Crystal record: ZnCdSn2P2As2 (C2)

ZnCdSn2P2As2 was modelled from CdSnPAs (I212121; itself a constructed crystal) by replacing 50% of the Cd by Zn in an ordered pattern.

The geometry is from HSE06 (our DFT code, 420 eV cutoff) under symmetry constraints. Values from r2SCAN (our DFT code) and the machine-learned potential PET-MAD-S 1.6+D3(BJ) follow a separate relaxation.

Computing times, on virtual CPUs of a shared AMD EPYC server
Method | k-points | One run
HSE06 (our DFT code) | 6×6×6 | 2.1 min on 6 CPUs
r2SCAN (our DFT code) | 6×6×6 | 2.7 min on 1 CPU
rSCAN (VASP) | 6×6×6 | not given
TASK (VASP) | 6×6×6 | not given
HISS (our DFT code) | 3×3×3 | 98 s on 1 CPU
PET-MAD-S 1.6+D3(BJ) | n/a | under 1 s on 1 CPU
One run is the wall time to compute the 8-atom cell from scratch, at fixed geometry with those k-points, plus any analysis of its bands, orbitals and charges, which differs between methods. Semilocal runs correct the energies, forces and stresses of HISS (our DFT code) for a coarse k-mesh, and a single run's time leaves them out.

The formation energy's elemental references include orthorhombic P.

Property | HSE06 | r2SCAN | PET-MAD-S 1.6+D3(BJ)
Band gap (eV) | 0.87 | 0.50 | n/a
Formation energy (eV/atom) | −0.215 | −0.220 | −0.214
Volume per atom (Å³) | 25.47 | 25.36 | 24.97
Bulk modulus (GPa) | n/a | n/a | 62
Harmonic-mean electron mass (m_e) | n/a | 0.043 | n/a
Harmonic-mean hole mass (m_e) | n/a | 0.11 | n/a

In HSE06 the gap is direct. Rev-vdW-DF2 in the program VASP disagrees on the band gap, giving 0.02 eV. The hybrid HISS in our DFT code disagrees on the band gap, giving 1.34 eV.

At 0 K, HSE06 finds no imaginary vibration at the zone centre. Its HSE06 energy of mixing from CdSnPAs and ZnSnPAs in the I212121 structure is +6 meV/atom.

The crystal is monoclinic, C2 (No. 5), with a = 8.320 Å, b = 11.723 Å, c = 5.874 Å, β = 134.7°. Its sites are P 4c (0.250, 0.2454, 0.488); As 4c (0.261, 0.0050, 0.024); Zn 2b (0, 0.6337, 1/2); Cd 2a (0, 0.8664, 0); Sn 2b (0, 0.1261, 1/2), 2a (0, 0.3730, 0).